Relaxed structures from a DFT study of Co substituting for Rh at the Σ5 (310)[001] symmetric tilt grain boundary in CsCl-type RhAl

They can include metastable forms and reference structures, such as a clean host or a free molecule. Learned potentials proposed many of the starting structures, and made any amorphous part.

A slab (Al78CoRh77, net moment 1.2 μB), relaxed in r2SCAN with the first 24 atoms held:
156
Lattice="8.9356 0 0 0 9.419 0 0 0 38.47" pbc="T T F"
Al 1.491 3.22 15.878
Al 4.47 3.22 15.878
Al 7.448 3.22 15.878
Rh 0.002 1.298 16.538
Rh 2.98 1.298 16.538
Rh 5.959 1.298 16.538
Al 1.491 6.065 16.52
Al 4.47 6.065 16.52
Al 7.448 6.065 16.52
Rh 0.002 4.334 17.822
Rh 2.98 4.334 17.822
Rh 5.959 4.334 17.822
Al 1.491 8.882 17.813
Al 4.47 8.882 17.813
Al 7.448 8.882 17.813
Rh 0.002 1.294 19.109
Rh 2.98 1.294 19.109
Rh 5.959 1.294 19.109
Al 1.491 6.041 19.126
Al 4.47 6.041 19.126
Al 7.448 6.041 19.126
Al 1.491 3.213 19.758
Al 4.47 3.213 19.758
Al 7.448 3.213 19.758
Al 1.504 3.178 6.528
Al 4.47 3.209 6.524
Al 7.436 3.179 6.529
Rh 0.002 1.415 7.35
Rh 2.982 1.383 7.356
Rh 5.958 1.383 7.356
Al 1.491 8.891 8.114
Al 4.47 8.885 8.116
Al 7.448 8.891 8.113
Co 0.003 4.296 8.223
Rh 2.951 4.257 8.199
Rh 5.989 4.257 8.199
Al 1.494 2.389 9.131
Al 4.47 2.386 9.125
Al 7.445 2.389 9.131
Rh 0.001 7.086 9.131
Rh 2.978 7.106 9.131
Rh 5.96 7.106 9.131
Al 1.483 5.221 9.995
Al 4.47 5.23 9.985
Al 7.456 5.222 9.995
Rh 0.001 0.483 10.077
Rh 2.979 0.485 10.09
Rh 5.959 0.485 10.09
Al 1.491 7.98 10.941
Al 4.469 7.98 10.943
Al 7.448 7.98 10.941
Rh 0.002 3.307 10.992
Rh 2.982 3.314 11.009
Rh 5.958 3.314 11.009
Al 1.49 1.411 11.941
Al 4.469 1.411 11.941
Al 7.449 1.411 11.941
Rh 0.002 6.095 11.976
Rh 2.981 6.096 11.979
Rh 5.958 6.096 11.979
Al 1.49 4.202 12.874
Al 4.469 4.205 12.876
Al 7.449 4.202 12.874
Rh 0.001 8.923 12.856
Rh 2.98 8.922 12.861
Rh 5.959 8.922 12.861
Rh 0.001 2.345 13.82
Rh 2.98 2.344 13.818
Rh 5.958 2.344 13.818
Al 1.492 7.048 13.834
Al 4.47 7.049 13.835
Al 7.447 7.048 13.834
Al 1.491 0.436 14.751
Al 4.469 0.436 14.751
Al 7.448 0.436 14.751
Rh 0.002 5.092 14.781
Rh 2.98 5.09 14.784
Rh 5.959 5.09 14.784
Rh 0.002 7.951 15.734
Rh 2.98 7.951 15.736
Rh 5.96 7.951 15.736
Rh 0.001 7.935 19.903
Rh 2.98 7.934 19.902
Rh 5.958 7.935 19.903
Al 1.491 0.421 20.874
Al 4.469 0.422 20.874
Al 7.448 0.422 20.874
Rh 0.001 5.079 20.887
Rh 2.98 5.079 20.886
Rh 5.959 5.079 20.887
Rh 0.001 2.323 21.838
Rh 2.98 2.323 21.838
Rh 5.958 2.323 21.838
Al 1.491 7.028 21.795
Al 4.469 7.028 21.795
Al 7.448 7.028 21.795
Al 1.491 4.175 22.772
Al 4.47 4.175 22.772
Al 7.448 4.175 22.772
Rh 0.002 8.91 22.781
Rh 2.98 8.91 22.781
Rh 5.959 8.91 22.781
Al 1.491 1.391 23.69
Al 4.47 1.391 23.69
Al 7.448 1.391 23.691
Rh 0.002 6.085 23.698
Rh 2.981 6.085 23.698
Rh 5.959 6.085 23.698
Al 1.491 7.978 24.649
Al 4.47 7.978 24.649
Al 7.448 7.978 24.649
Rh 0.002 3.262 24.662
Rh 2.981 3.262 24.662
Rh 5.959 3.262 24.662
Rh 0.002 0.46 25.596
Rh 2.98 0.46 25.596
Rh 5.959 0.46 25.596
Al 1.491 5.153 25.598
Al 4.47 5.153 25.598
Al 7.448 5.153 25.598
Rh 0.002 7.05 26.519
Rh 2.98 7.05 26.519
Rh 5.959 7.05 26.519
Al 1.491 2.331 26.576
Al 4.47 2.331 26.576
Al 7.448 2.331 26.576
Rh 0.002 4.205 27.452
Rh 2.981 4.205 27.452
Rh 5.959 4.205 27.452
Al 1.491 8.97 27.481
Al 4.47 8.97 27.481
Al 7.448 8.97 27.481
Al 1.491 6.105 28.411
Al 4.469 6.105 28.411
Al 7.448 6.105 28.411
Rh 0.003 1.449 28.513
Rh 2.981 1.449 28.513
Rh 5.96 1.449 28.513
Rh 0.002 8.02 29.274
Rh 2.981 8.02 29.274
Rh 5.959 8.02 29.274
Al 1.491 3.329 29.484
Al 4.47 3.329 29.484
Al 7.448 3.329 29.484
Rh 0.001 5.223 30.193
Rh 2.98 5.223 30.193
Rh 5.958 5.223 30.193
Al 1.491 0.413 30.344
Al 4.47 0.413 30.344
Al 7.449 0.413 30.344
Al 1.491 6.962 31.217
Al 4.47 6.962 31.218
Al 7.448 6.962 31.218
Rh 0.002 8.768 31.982
Rh 2.981 8.768 31.982
Rh 5.959 8.768 31.982

A slab (Al78CoRh77, net moment 0.6 μB), relaxed in r2SCAN with the first 24 atoms held:
156
Lattice="8.9356 0 0 0 9.419 0 0 0 38.47" pbc="T T F"
Al 1.491 3.22 15.878
Al 4.47 3.22 15.878
Al 7.448 3.22 15.878
Rh 0.002 1.298 16.538
Rh 2.98 1.298 16.538
Rh 5.959 1.298 16.538
Al 1.491 6.065 16.52
Al 4.47 6.065 16.52
Al 7.448 6.065 16.52
Rh 0.002 4.334 17.822
Rh 2.98 4.334 17.822
Rh 5.959 4.334 17.822
Al 1.491 8.882 17.813
Al 4.47 8.882 17.813
Al 7.448 8.882 17.813
Rh 0.002 1.294 19.109
Rh 2.98 1.294 19.109
Rh 5.959 1.294 19.109
Al 1.491 6.041 19.126
Al 4.47 6.041 19.126
Al 7.448 6.041 19.126
Al 1.491 3.213 19.758
Al 4.47 3.213 19.758
Al 7.448 3.213 19.758
Al 1.492 3.183 6.507
Al 4.47 3.183 6.507
Al 7.449 3.184 6.507
Rh 0.002 1.374 7.342
Rh 2.981 1.374 7.342
Rh 5.959 1.374 7.342
Al 1.491 8.889 8.114
Al 4.469 8.889 8.114
Al 7.448 8.889 8.114
Rh 0.003 4.237 8.2
Rh 2.981 4.236 8.2
Rh 5.96 4.237 8.2
Al 1.491 2.373 9.122
Al 4.47 2.373 9.122
Al 7.448 2.373 9.122
Rh 0.001 7.109 9.134
Rh 2.979 7.109 9.134
Rh 5.958 7.109 9.134
Al 1.491 5.227 9.983
Al 4.47 5.227 9.983
Al 7.448 5.227 9.983
Rh 0.002 0.483 10.089
Rh 2.98 0.483 10.09
Rh 5.959 0.483 10.09
Al 1.491 7.981 10.946
Al 4.469 7.981 10.947
Al 7.448 7.981 10.946
Rh 0.002 3.31 11.011
Rh 2.981 3.31 11.011
Rh 5.959 3.31 11.011
Al 1.491 1.412 11.94
Al 4.469 1.412 11.94
Al 7.448 1.412 11.94
Rh 0.002 6.095 11.978
Rh 2.98 6.095 11.978
Rh 5.959 6.095 11.978
Al 1.491 4.203 12.873
Al 4.47 4.203 12.873
Al 7.448 4.203 12.873
Rh 0.001 8.922 12.862
Rh 2.98 8.922 12.862
Rh 5.958 8.922 12.862
Rh 0.001 2.344 13.82
Rh 2.98 2.344 13.82
Rh 5.958 2.344 13.82
Al 1.491 7.047 13.834
Al 4.469 7.047 13.834
Al 7.448 7.047 13.834
Al 1.491 0.436 14.751
Al 4.469 0.436 14.751
Al 7.448 0.436 14.751
Rh 0.002 5.09 14.783
Rh 2.98 5.09 14.783
Rh 5.959 5.09 14.783
Rh 0.002 7.951 15.737
Rh 2.981 7.951 15.736
Rh 5.959 7.951 15.736
Rh 0.001 7.935 19.902
Rh 2.979 7.935 19.902
Rh 5.958 7.935 19.902
Al 1.491 0.422 20.874
Al 4.469 0.422 20.874
Al 7.448 0.422 20.874
Rh 0.001 5.08 20.886
Rh 2.98 5.079 20.886
Rh 5.959 5.079 20.887
Rh 0.001 2.323 21.837
Rh 2.98 2.323 21.838
Rh 5.958 2.323 21.838
Al 1.491 7.029 21.795
Al 4.469 7.029 21.794
Al 7.448 7.029 21.795
Al 1.491 4.174 22.772
Al 4.47 4.175 22.773
Al 7.448 4.174 22.772
Rh 0.002 8.911 22.782
Rh 2.98 8.91 22.78
Rh 5.959 8.91 22.78
Al 1.491 1.391 23.691
Al 4.469 1.391 23.691
Al 7.448 1.391 23.691
Rh 0.002 6.085 23.696
Rh 2.981 6.086 23.697
Rh 5.958 6.086 23.697
Al 1.492 7.978 24.649
Al 4.47 7.978 24.65
Al 7.448 7.978 24.649
Rh 0.002 3.261 24.662
Rh 2.982 3.263 24.664
Rh 5.958 3.263 24.664
Rh 0.002 0.461 25.599
Rh 2.981 0.461 25.595
Rh 5.958 0.461 25.595
Al 1.493 5.155 25.594
Al 4.47 5.153 25.599
Al 7.447 5.155 25.594
Rh 2.981 7.049 26.518
Rh 5.958 7.049 26.518
Rh 0.002 7.052 26.511
Al 1.491 2.332 26.579
Al 4.47 2.328 26.583
Al 7.449 2.332 26.579
Rh 0.002 4.22 27.45
Rh 2.98 4.204 27.454
Rh 5.959 4.204 27.454
Al 1.495 8.971 27.479
Al 4.47 8.974 27.486
Al 7.444 8.971 27.479
Al 1.489 6.097 28.41
Al 4.47 6.096 28.418
Al 7.45 6.097 28.411
Rh 0.002 1.449 28.517
Rh 2.979 1.451 28.521
Rh 5.961 1.451 28.521
Rh 0.002 7.997 29.257
Rh 2.979 8.01 29.271
Rh 5.961 8.01 29.271
Al 4.47 3.325 29.497
Al 1.456 3.355 29.472
Al 7.482 3.355 29.472
Co 0.002 5.231 30.131
Rh 2.957 5.211 30.199
Rh 5.981 5.211 30.199
Al 1.489 0.404 30.342
Al 7.45 0.404 30.342
Al 4.47 0.4 30.355
Al 1.456 6.936 31.179
Al 4.469 6.938 31.218
Al 7.483 6.936 31.179
Rh 2.969 8.732 31.973
Rh 5.971 8.732 31.973
Rh 0.002 8.75 31.978

A slab (Al78CoRh77, net moment 1.8 μB), relaxed in r2SCAN with the first 24 atoms held:
156
Lattice="8.9356 0 0 0 9.419 0 0 0 38.47" pbc="T T F"
Al 1.491 3.22 15.878
Al 4.47 3.22 15.878
Al 7.448 3.22 15.878
Rh 0.002 1.298 16.538
Rh 2.98 1.298 16.538
Rh 5.959 1.298 16.538
Al 1.491 6.065 16.52
Al 4.47 6.065 16.52
Al 7.448 6.065 16.52
Rh 0.002 4.334 17.822
Rh 2.98 4.334 17.822
Rh 5.959 4.334 17.822
Al 1.491 8.882 17.813
Al 4.47 8.882 17.813
Al 7.448 8.882 17.813
Rh 0.002 1.294 19.109
Rh 2.98 1.294 19.109
Rh 5.959 1.294 19.109
Al 1.491 6.041 19.126
Al 4.47 6.041 19.126
Al 7.448 6.041 19.126
Al 1.491 3.213 19.758
Al 4.47 3.213 19.758
Al 7.448 3.213 19.758
Al 1.492 3.184 6.507
Al 4.47 3.184 6.507
Al 7.449 3.184 6.507
Rh 0.002 1.374 7.343
Rh 2.981 1.374 7.342
Rh 5.959 1.374 7.343
Al 1.491 8.889 8.114
Al 4.47 8.889 8.114
Al 7.448 8.889 8.114
Rh 0.003 4.237 8.2
Rh 2.981 4.237 8.2
Rh 5.96 4.237 8.2
Al 1.491 2.373 9.122
Al 4.47 2.373 9.122
Al 7.448 2.373 9.122
Rh 0.001 7.109 9.134
Rh 2.979 7.11 9.134
Rh 5.958 7.11 9.134
Al 1.491 5.227 9.983
Al 4.47 5.227 9.983
Al 7.448 5.227 9.983
Rh 0.002 0.483 10.09
Rh 2.98 0.483 10.09
Rh 5.959 0.483 10.089
Al 1.491 7.981 10.947
Al 4.469 7.981 10.946
Al 7.448 7.981 10.946
Rh 0.002 3.31 11.011
Rh 2.981 3.31 11.011
Rh 5.959 3.31 11.011
Al 1.491 1.412 11.94
Al 4.469 1.412 11.94
Al 7.448 1.412 11.94
Rh 0.002 6.096 11.978
Rh 2.98 6.096 11.978
Rh 5.959 6.096 11.978
Al 1.491 4.203 12.873
Al 4.47 4.203 12.873
Al 7.448 4.203 12.873
Rh 0.002 8.922 12.862
Rh 2.98 8.922 12.862
Rh 5.959 8.922 12.862
Rh 0.001 2.344 13.82
Rh 2.98 2.344 13.82
Rh 5.958 2.344 13.82
Al 1.491 7.047 13.834
Al 4.469 7.047 13.834
Al 7.448 7.047 13.834
Al 1.491 0.436 14.751
Al 4.469 0.436 14.751
Al 7.448 0.436 14.751
Rh 0.002 5.09 14.783
Rh 2.98 5.09 14.783
Rh 5.959 5.09 14.783
Rh 0.002 7.951 15.736
Rh 2.981 7.951 15.736
Rh 5.959 7.951 15.736
Rh 0.001 7.935 19.902
Rh 2.98 7.935 19.902
Rh 5.958 7.935 19.903
Al 1.491 0.422 20.874
Al 4.469 0.422 20.874
Al 7.448 0.422 20.874
Rh 0.002 5.076 20.881
Rh 2.98 5.08 20.887
Rh 5.958 5.08 20.887
Rh 0.001 2.323 21.84
Rh 2.98 2.323 21.838
Rh 5.959 2.323 21.838
Al 1.491 7.028 21.794
Al 4.469 7.029 21.796
Al 7.448 7.028 21.794
Al 1.491 4.175 22.772
Al 4.469 4.175 22.773
Al 7.448 4.175 22.772
Rh 0.002 8.911 22.782
Rh 2.98 8.91 22.781
Rh 5.959 8.91 22.781
Al 1.491 1.392 23.692
Al 4.469 1.391 23.691
Al 7.448 1.392 23.692
Rh 0.002 6.082 23.685
Rh 2.981 6.086 23.699
Rh 5.958 6.086 23.699
Al 1.491 7.977 24.647
Al 7.448 7.977 24.647
Rh 0.002 3.264 24.669
Rh 2.98 3.263 24.662
Rh 5.96 3.263 24.662
Al 4.47 7.98 24.651
Rh 0.002 0.461 25.6
Rh 2.979 0.462 25.596
Rh 5.96 0.462 25.596
Al 1.491 5.154 25.598
Al 4.47 5.154 25.599
Al 7.448 5.154 25.598
Rh 0.001 7.04 26.5
Rh 2.979 7.053 26.521
Rh 5.959 7.053 26.521
Al 1.49 2.332 26.582
Al 4.47 2.334 26.577
Al 7.449 2.333 26.582
Rh 0.002 4.21 27.467
Rh 2.979 4.207 27.451
Rh 5.96 4.207 27.45
Al 1.487 8.969 27.481
Al 4.47 8.978 27.482
Al 7.452 8.969 27.481
Al 1.485 6.114 28.416
Al 4.469 6.108 28.406
Al 7.453 6.115 28.416
Rh 0.002 1.451 28.526
Rh 2.979 1.453 28.513
Rh 5.96 1.453 28.513
Rh 0.002 8.043 29.284
Rh 2.983 8.025 29.275
Rh 5.957 8.025 29.275
Al 1.486 3.341 29.492
Al 4.469 3.322 29.481
Al 7.453 3.341 29.493
Rh 2.991 5.222 30.187
Rh 5.947 5.222 30.187
Rh 0.001 5.252 30.215
Al 1.508 0.413 30.344
Al 7.432 0.413 30.343
Al 4.47 0.412 30.361
Al 1.549 6.954 31.226
Al 4.47 6.988 31.224
Al 7.39 6.954 31.227
Co 0.002 8.726 31.971
Rh 2.949 8.79 32.006
Rh 5.992 8.79 32.005
